Relaxed structures from a DFT study of these cases:
- the reaction Si(acnac)* + Hacnac(g) → Si(acnac)2* + H* (on O) (acnac = 4-iminopent-2-en-2-olate) at a top Si atom (originally bonded to 4 O) on amorphous SiO2 with 1.4 free OH per nm²
- a top Si atom (originally bonded to 4 O) carrying 1 acnac (the surface has 1 H on its O atoms; acnac = 4-iminopent-2-en-2-olate) on amorphous SiO2 with 1.4 free OH per nm²
- a top Si atom (originally bonded to 4 O) carrying 2 acnac (the surface has 2 H on its O atoms; acnac = 4-iminopent-2-en-2-olate) on amorphous SiO2 with 1.4 free OH per nm²

They can include metastable forms and reference structures, such as a clean host or a free molecule. Learned potentials proposed many of the starting structures, and made any amorphous part.

A slab (C10H26N2O60Si29), relaxed in r2SCAN+rVV10 with the first 34 atoms held:
127
Lattice="12.0481 0 0 -0.1842 12.0409 0 0 0 30" pbc="T T F"
H 6.495 8.504 6
H 1.397 2.37 6.221
H 5.891 4.253 6.189
H 11.44 11.547 6.235
O 0.269 11.591 6.618
O 0.771 2.226 6.933
O 8.161 3.645 7.092
H 10.633 4.226 7.212
Si 6.606 3.958 7.436
Si 6.571 8.685 7.449
Si 0.771 0.764 7.654
O 7.192 10.182 7.744
H 2.94 4.14 7.884
Si 9.444 3.98 8.027
O 5.941 2.668 8.148
O 7.549 7.546 8.092
O 5.076 8.57 8.086
O 2.237 0.405 8.21
O 6.488 5.182 8.481
O 9.145 0.083 8.704
O 11.695 0.874 8.784
O 9.067 5.368 8.81
O 3.884 10.753 8.875
O 9.703 2.679 8.951
Si 7.654 6.183 8.968
Si 7.948 10.878 9.001
Si 3.326 0.06 9.346
Si 10.2 1.178 9.301
Si 4.285 9.267 9.312
O 8.806 9.659 9.647
O 2.968 8.441 9.835
O 6.863 11.426 10.101
O 5.329 9.28 10.562
O 2.308 11.819 10.685
Si 3.043 4.281 9.374
O 3.103 5.873 9.549
O 4.471 1.136 9.635
Si 5.369 2.455 9.625
O 4.413 3.684 10.031
O 1.81 3.64 10.232
O 6.698 2.336 10.538
O 7.32 6.38 10.543
Si 2.888 7.041 10.617
O 10.372 1.059 10.882
O 1.457 6.877 11.318
Si 9.116 9.418 11.256
O 9.082 3.187 11.624
O 11.721 3.225 11.708
O 4.131 7.088 11.674
O 8.985 7.87 11.677
O 10.548 10.017 11.681
Si 7.054 11.514 11.701
Si 7.667 2.44 11.794
Si 1.297 3.343 11.753
Si 10.435 2.289 11.939
Si 5.036 8.43 11.935
Si 7.669 6.974 12.03
Si 1.952 0.27 12.149
O 7.971 10.257 12.071
O 8.134 0.839 12.188
O 1.927 1.917 12.239
H 10.912 5.551 12.18
O 6.434 7.925 12.516
O 0.27 11.781 12.469
O 5.729 11.784 12.583
O 1.587 4.661 12.696
Si 0.956 6.2 12.708
O 11.386 6.139 12.774
O 4.195 9.382 12.899
O 6.834 2.973 13.023
Si 11.217 10.697 13.005
O 7.769 5.802 13.146
O 2.787 11.676 13.242
H 4.961 5.952 13.349
O 10.319 1.637 13.378
O -0.017 9.547 13.801
Si 9.096 0.576 13.939
O 1.4 7.224 13.882
Si 3.528 10.41 13.943
O 10 11.342 13.91
O 5.283 5.542 14.155
Si 5.958 11.975 14.239
O 8.674 8.425 14.431
H 8.436 9.357 14.387
O 7.549 11.612 14.386
Si 6.861 5.572 14.544
Si 7.079 2.615 14.602
H 10.834 4.212 14.566
H 10.275 6.64 14.632
Si 1.07 8.659 14.63
O 5.935 1.446 14.843
O 2.449 9.54 14.775
O 4.776 11.018 14.834
O 8.491 1.852 14.854
O 7.08 4.077 15.26
H 0.105 4.978 15.455
C 11.177 4.496 15.561
N 9.865 6.54 15.556
O 7.247 6.663 15.626
Si 8.532 7.762 15.99
O 0.517 8.341 16.1
H 11.297 3.594 16.157
C 10.213 5.447 16.199
H 11.602 8.448 16.251
H 6.293 8.693 16.384
O 9.9 8.934 16.584
N 7.243 8.99 16.571
H 11.617 10.991 16.629
C 9.808 10.052 17.232
C 7.358 10.094 17.261
H 5.22 10.348 17.369
H 6.149 11.857 17.373
C 9.72 5.156 17.483
C 8.615 10.633 17.599
C 11.107 10.718 17.557
O 8.537 7.178 17.713
C 6.134 10.821 17.721
H 10.012 4.23 17.953
H 11.768 10.027 18.082
H 8.64 11.564 18.148
C 8.932 6.045 18.183
H 10.957 11.613 18.156
H 6.123 10.856 18.813
H 7.394 5.702 19.597
C 8.485 5.762 19.579
H 8.903 4.834 19.963
H 8.771 6.59 20.229

A slab (C10H26N2O60Si29), relaxed in r2SCAN+rVV10 with the first 34 atoms held:
127
Lattice="12.0481 0 0 -0.1842 12.0409 0 0 0 30" pbc="T T F"
H 6.495 8.504 6
H 1.397 2.37 6.221
H 5.891 4.253 6.189
H 11.44 11.547 6.235
O 0.269 11.591 6.618
O 0.771 2.226 6.933
O 8.161 3.645 7.092
H 10.633 4.226 7.212
Si 6.606 3.958 7.436
Si 6.571 8.685 7.449
Si 0.771 0.764 7.654
O 7.192 10.182 7.744
H 2.94 4.14 7.884
Si 9.444 3.98 8.027
O 5.941 2.668 8.148
O 7.549 7.546 8.092
O 5.076 8.57 8.086
O 2.237 0.405 8.21
O 6.488 5.182 8.481
O 9.145 0.083 8.704
O 11.695 0.874 8.784
O 9.067 5.368 8.81
O 3.884 10.753 8.875
O 9.703 2.679 8.951
Si 7.654 6.183 8.968
Si 7.948 10.878 9.001
Si 3.326 0.06 9.346
Si 10.2 1.178 9.301
Si 4.285 9.267 9.312
O 8.806 9.659 9.647
O 2.968 8.441 9.835
O 6.863 11.426 10.101
O 5.329 9.28 10.562
O 2.308 11.819 10.685
Si 3.047 4.292 9.377
O 4.471 1.136 9.634
Si 5.368 2.456 9.626
O 3.115 5.883 9.562
O 4.419 3.69 10.028
O 1.82 3.663 10.244
O 7.337 6.435 10.528
O 6.689 2.335 10.552
Si 2.884 7.048 10.632
O 10.35 1.048 10.881
O 1.452 6.883 11.331
Si 9.111 9.445 11.259
O 9.083 3.18 11.618
O 10.548 10.055 11.636
O 11.747 3.163 11.691
O 4.131 7.104 11.689
Si 7.043 11.522 11.703
Si 7.671 2.443 11.8
Si 1.302 3.353 11.762
O 9.002 7.909 11.794
Si 10.437 2.288 11.933
Si 5.04 8.442 11.946
Si 7.668 6.973 12.019
Si 1.973 0.299 12.148
O 7.96 10.264 12.072
O 8.127 0.837 12.197
O 1.986 1.943 12.243
O 0.272 11.847 12.447
O 6.447 7.932 12.525
O 5.727 11.791 12.598
O 1.555 4.668 12.721
Si 0.943 6.21 12.726
H 10.813 6.812 12.735
O 11.383 6.034 12.78
O 4.215 9.395 12.923
O 6.851 2.98 13.039
Si 11.241 10.735 12.953
O 7.784 5.777 13.094
O 2.79 11.681 13.244
O 10.317 1.619 13.368
H 5.007 6.014 13.458
O 0.042 9.55 13.651
Si 9.1 0.559 13.928
O 1.438 7.248 13.879
O 10.01 11.319 13.887
Si 3.537 10.427 13.962
O 5.362 5.628 14.262
Si 5.968 11.985 14.257
O 7.557 11.609 14.399
Si 6.96 5.578 14.545
Si 7.111 2.617 14.615
Si 1.073 8.694 14.585
O 2.447 9.565 14.794
O 5.958 1.458 14.859
O 8.514 1.836 14.864
O 4.781 11.038 14.857
H 10.443 5.903 15.128
H 9.301 8.933 15.107
O 7.145 4.085 15.269
O 9.71 8.089 15.318
H 10.721 2.993 15.389
H 11.95 4.264 15.403
O 7.496 6.711 15.507
H 11.449 8.304 15.921
C 11.234 3.721 16.022
N 9.932 5.759 15.992
O 0.372 8.454 16.009
Si 8.829 7.158 16.505
C 10.224 4.646 16.622
H 6.841 8.608 16.679
H 11.772 3.174 16.795
N 7.786 8.608 17.041
H 7.57 11.694 17.259
H 6.2 10.58 17.392
C 8.139 9.69 17.695
C 9.57 4.286 17.812
O 8.114 6.144 17.83
O 10.083 7.61 17.773
C 7.176 10.832 17.805
H 9.846 3.361 18.297
C 8.527 5.03 18.328
C 9.401 9.803 18.303
C 10.284 8.738 18.361
H 0.344 8.708 18.454
H 9.645 10.716 18.825
H 7.058 11.134 18.846
C 11.553 8.819 19.143
H 6.709 4.434 19.24
C 7.756 4.566 19.522
H 11.641 9.758 19.685
H 11.596 7.983 19.845
H 8.144 3.632 19.922
H 7.783 5.336 20.295

A slab (C10H26N2O60Si29), relaxed in r2SCAN+rVV10 with the first 34 atoms held:
127
Lattice="12.0481 0 0 -0.1842 12.0409 0 0 0 30" pbc="T T F"
H 6.495 8.504 6
H 1.397 2.37 6.221
H 5.891 4.253 6.189
H 11.44 11.547 6.235
O 0.269 11.591 6.618
O 0.771 2.226 6.933
O 8.161 3.645 7.092
H 10.633 4.226 7.212
Si 6.606 3.958 7.436
Si 6.571 8.685 7.449
Si 0.771 0.764 7.654
O 7.192 10.182 7.744
H 2.94 4.14 7.884
Si 9.444 3.98 8.027
O 5.941 2.668 8.148
O 7.549 7.546 8.092
O 5.076 8.57 8.086
O 2.237 0.405 8.21
O 6.488 5.182 8.481
O 9.145 0.083 8.704
O 11.695 0.874 8.784
O 9.067 5.368 8.81
O 3.884 10.753 8.875
O 9.703 2.679 8.951
Si 7.654 6.183 8.968
Si 7.948 10.878 9.001
Si 3.326 0.06 9.346
Si 10.2 1.178 9.301
Si 4.285 9.267 9.312
O 8.806 9.659 9.647
O 2.968 8.441 9.835
O 6.863 11.426 10.101
O 5.329 9.28 10.562
O 2.308 11.819 10.685
Si 2.892 4.314 9.391
Si 5.309 2.541 9.624
O 4.478 1.156 9.661
O 2.901 5.894 9.679
O 4.273 3.712 9.99
O 1.664 3.637 10.249
O 7.323 6.498 10.503
O 6.587 2.756 10.592
Si 2.778 7.099 10.733
O 10.481 1.08 10.891
Si 9.229 9.521 11.243
O 9.185 3.269 11.631
O 1.384 6.93 11.564
O 10.758 9.949 11.586
O 8.125 1.034 11.73
Si 7.712 2.588 11.715
O 4.066 7.189 11.743
Si 7.193 11.667 11.654
Si 1.318 3.354 11.829
O 9.008 8.011 11.785
Si 10.404 2.237 12.02
O 11.776 3.088 12.037
Si 7.692 7.073 11.954
Si 5.055 8.467 11.952
O 8.2 10.478 12.078
Si 2.121 0.329 12.166
O 2.074 1.959 12.245
O 6.468 7.97 12.533
O 0.478 11.756 12.538
O 1.746 4.655 12.738
O 5.96 11.905 12.68
Si 11.527 10.531 12.909
O 7.875 5.851 12.965
Si 1.139 6.191 13.034
O 4.408 9.522 12.954
O 7.078 3.009 13.105
O 3.063 11.852 13.217
O 10.122 1.549 13.481
O 0.348 9.365 13.629
O 11.732 5.979 13.694
O 10.355 11.055 13.903
O 1.945 7.269 14.011
Si 3.818 10.618 13.961
Si 6.401 0.152 14.288
Si 9.651 0.273 14.422
H 0.404 1.336 14.512
H 11.134 3.106 14.541
O 7.841 11.963 14.454
Si 8.018 5.583 14.561
Si 1.496 8.729 14.623
Si 7.09 2.92 14.707
H 10.515 7.808 14.746
O 9.5 4.986 14.756
O 2.715 9.797 14.801
O 6.101 1.632 14.942
O 5.053 11.207 14.889
N 11.703 3.736 15.095
O 6.882 4.489 15.09
H 2.045 1.541 15.169
C 0.984 1.714 15.349
Si 11.09 5.482 15.264
H 6.836 7.318 15.266
O 7.721 6.961 15.376
O 8.45 2.521 15.521
H 9.058 3.285 15.547
C 0.729 3.166 15.589
N 10.536 7.21 15.564
H 9.115 9.416 15.763
O 10.143 0.475 15.955
O 0.599 5.938 16.118
O 0.965 8.583 16.137
H 0.692 1.145 16.235
H 0.692 7.669 16.335
H 9.604 1.133 16.407
C 1.678 3.872 16.356
H 10.664 9.836 16.49
C 1.588 5.222 16.567
H 3.117 6.686 16.599
C 9.763 9.232 16.621
H 2.538 3.337 16.731
C 10.138 7.792 16.674
O 10.557 4.984 16.97
C 2.641 5.988 17.292
H 9.256 9.553 17.529
H 3.397 5.329 17.712
C 10.07 7.095 17.893
C 10.242 5.728 17.973
H 2.189 6.589 18.084
H 9.772 7.637 18.778
H 9.227 4.256 19.116
C 10.029 4.986 19.253
H 10.932 4.426 19.502
H 9.773 5.651 20.075

A slab (C10H26N2O60Si29), relaxed in r2SCAN+rVV10 with the first 34 atoms held:
127
Lattice="12.0481 0 0 -0.1842 12.0409 0 0 0 30" pbc="T T F"
H 6.495 8.504 6
H 1.397 2.37 6.221
H 5.891 4.253 6.189
H 11.44 11.547 6.235
O 0.269 11.591 6.618
O 0.771 2.226 6.933
O 8.161 3.645 7.092
H 10.633 4.226 7.212
Si 6.606 3.958 7.436
Si 6.571 8.685 7.449
Si 0.771 0.764 7.654
O 7.192 10.182 7.744
H 2.94 4.14 7.884
Si 9.444 3.98 8.027
O 5.941 2.668 8.148
O 7.549 7.546 8.092
O 5.076 8.57 8.086
O 2.237 0.405 8.21
O 6.488 5.182 8.481
O 9.145 0.083 8.704
O 11.695 0.874 8.784
O 9.067 5.368 8.81
O 3.884 10.753 8.875
O 9.703 2.679 8.951
Si 7.654 6.183 8.968
Si 7.948 10.878 9.001
Si 3.326 0.06 9.346
Si 10.2 1.178 9.301
Si 4.285 9.267 9.312
O 8.806 9.659 9.647
O 2.968 8.441 9.835
O 6.863 11.426 10.101
O 5.329 9.28 10.562
O 2.308 11.819 10.685
Si 2.916 4.279 9.381
Si 5.325 2.517 9.624
O 2.996 5.87 9.587
O 4.49 1.137 9.655
O 4.28 3.674 10.007
O 1.675 3.641 10.253
O 7.376 6.445 10.544
O 6.618 2.714 10.559
Si 2.882 7.058 10.647
O 10.421 1.047 10.892
Si 9.182 9.504 11.249
O 1.476 6.928 11.411
O 10.689 9.995 11.572
Si 7.681 2.564 11.745
O 9.158 3.235 11.663
O 4.149 7.121 11.673
Si 7.142 11.635 11.668
O 8.062 1.001 11.81
Si 1.283 3.306 11.813
O 9.029 7.979 11.803
Si 5.062 8.445 11.938
Si 10.367 2.189 12.043
O 11.754 3.013 12.005
Si 7.71 7.024 12.017
O 8.129 10.424 12.086
Si 2.067 0.299 12.168
O 2.075 1.937 12.257
O 6.486 7.985 12.524
O 0.383 11.811 12.505
O 1.631 4.634 12.729
H 10.932 6.786 12.712
O 5.869 11.823 12.654
Si 1.068 6.185 12.797
O 11.514 6.056 12.948
Si 11.452 10.574 12.892
O 4.323 9.413 12.968
O 6.976 3.045 13.071
O 7.873 5.927 13.17
O 2.926 11.714 13.248
O 10.061 1.494 13.482
O 0.329 9.378 13.473
O 1.704 7.154 13.965
Si 3.706 10.493 13.99
O 10.307 11.028 13.959
Si 6.295 0.103 14.261
Si 9.562 0.249 14.424
O 7.743 11.932 14.437
H 6.426 7.627 14.547
Si 1.316 8.648 14.54
Si 6.875 2.968 14.675
H 10.825 3.825 14.655
H 0.234 2.806 14.836
Si 7.526 5.72 14.804
O 2.612 9.61 14.826
O 5.978 1.593 14.863
O 4.953 11.134 14.872
O 6.397 4.486 15.006
C 11.593 3.477 15.345
O 6.76 7.093 15.276
O 8.248 2.752 15.527
O 8.829 5.374 15.621
H 8.638 3.667 15.693
H 2.186 3.727 15.797
O 0.492 8.449 15.902
O 9.932 0.551 15.974
C 0.254 4.633 15.952
H 11.092 2.902 16.127
C 1.632 4.587 16.142
H 10.554 5.554 16.05
H 9.374 1.283 16.28
N 11.554 5.684 16.302
H 9.594 7.192 16.322
H 4.209 6.453 16.351
H 7.868 8.619 16.46
H 4.235 4.712 16.635
C 2.299 5.633 16.749
H 8.473 10.288 16.665
C 3.771 5.644 16.943
Si 0.01 7.261 16.925
N 10.26 7.743 16.876
C 8.398 9.298 17.124
O 1.674 6.681 17.178
C 9.774 8.823 17.434
H 4.003 5.858 17.988
H 7.827 9.425 18.046
C 10.544 9.543 18.383
O 0.143 7.859 18.519
H 10.16 10.476 18.767
C 11.661 8.996 18.94
H 1.368 9.787 19.816
C 0.332 9.59 20.097
H -0.138 10.512 20.432
H 0.356 8.872 20.919

A slab (C10H26N2O60Si29), relaxed in r2SCAN+rVV10 with the first 34 atoms held:
127
Lattice="12.0481 0 0 -0.1842 12.0409 0 0 0 30" pbc="T T F"
H 6.495 8.504 6
H 1.397 2.37 6.221
H 5.891 4.253 6.189
H 11.44 11.547 6.235
O 0.269 11.591 6.618
O 0.771 2.226 6.933
O 8.161 3.645 7.092
H 10.633 4.226 7.212
Si 6.606 3.958 7.436
Si 6.571 8.685 7.449
Si 0.771 0.764 7.654
O 7.192 10.182 7.744
H 2.94 4.14 7.884
Si 9.444 3.98 8.027
O 5.941 2.668 8.148
O 7.549 7.546 8.092
O 5.076 8.57 8.086
O 2.237 0.405 8.21
O 6.488 5.182 8.481
O 9.145 0.083 8.704
O 11.695 0.874 8.784
O 9.067 5.368 8.81
O 3.884 10.753 8.875
O 9.703 2.679 8.951
Si 7.654 6.183 8.968
Si 7.948 10.878 9.001
Si 3.326 0.06 9.346
Si 10.2 1.178 9.301
Si 4.285 9.267 9.312
O 8.806 9.659 9.647
O 2.968 8.441 9.835
O 6.863 11.426 10.101
O 5.329 9.28 10.562
O 2.308 11.819 10.685
Si 2.913 4.289 9.38
Si 5.322 2.526 9.62
O 2.951 5.883 9.572
O 4.483 1.147 9.658
O 4.291 3.698 10.003
O 1.685 3.636 10.254
O 6.646 2.714 10.519
O 7.372 6.436 10.554
Si 2.812 7.055 10.652
O 10.448 1.09 10.896
Si 9.219 9.503 11.248
O 1.408 6.838 11.441
O 4.126 7.115 11.634
O 10.74 9.945 11.584
Si 7.707 2.581 11.705
O 9.182 3.258 11.666
Si 7.179 11.64 11.655
O 8.072 1.02 11.809
Si 1.338 3.335 11.835
O 8.986 7.996 11.828
Si 5.007 8.451 11.926
O 11.793 3.081 12.043
Si 7.663 7.062 12.012
Si 10.415 2.233 12.052
O 8.195 10.461 12.08
Si 2.102 0.316 12.172
O 2.104 1.948 12.254
O 6.44 8.016 12.52
O 0.424 11.811 12.502
O 5.903 11.779 12.634
O 1.793 4.635 12.733
O 4.283 9.434 12.949
Si 11.531 10.544 12.891
O 6.955 3.106 12.995
Si 1.33 6.22 12.976
O 7.759 5.986 13.227
O 2.998 11.773 13.243
O 10.097 1.525 13.481
O 0.454 9.396 13.488
O 2.29 7.362 13.711
O 0.01 6.243 13.894
O 10.362 11.033 13.927
Si 3.752 10.542 13.994
Si 6.343 0.068 14.228
Si 9.622 0.256 14.398
O 7.789 11.963 14.421
H 10.109 7.44 14.469
H 6.088 7.691 14.485
Si 1.547 8.64 14.458
Si 6.757 2.937 14.572
O 5.912 1.557 14.75
Si 7.091 5.743 14.723
H 8.615 9.071 14.735
O 6.15 4.409 14.922
O 2.675 9.742 14.901
O 5.039 11.097 14.868
O 6.191 7.012 15.161
O 8.116 2.733 15.443
N 10.405 7.345 15.434
H 3.445 3.228 15.569
H 8.507 3.612 15.623
H 2.451 6.121 15.618
H 9.166 5.857 15.691
Si -0.004 6.482 15.661
O 0.812 8.001 15.711
O 8.304 5.411 15.757
C 8.697 9.04 15.823
N 1.626 5.591 15.873
O 10.004 0.524 15.951
O 11.164 4.924 15.958
H 7.764 8.643 16.234
H 8.817 10.057 16.197
H 9.449 1.22 16.323
H 4.009 4.722 16.317
C 9.836 8.192 16.279
C 3.288 3.912 16.409
C 1.88 4.402 16.364
C 11.571 3.957 16.731
C 0.843 3.595 16.861
H 9.576 3.216 17.096
H 3.479 3.349 17.323
H 1.093 2.707 17.422
O 11.916 6.636 17.488
C 10.539 3.303 17.585
C 10.236 8.282 17.618
H 10.871 2.331 17.943
C 11.24 7.497 18.158
H 9.724 8.987 18.256
H 10.388 3.957 18.451
C 11.602 7.589 19.605
H 0.609 7.856 19.689
H 11.483 6.609 20.072
H 10.996 8.319 20.136
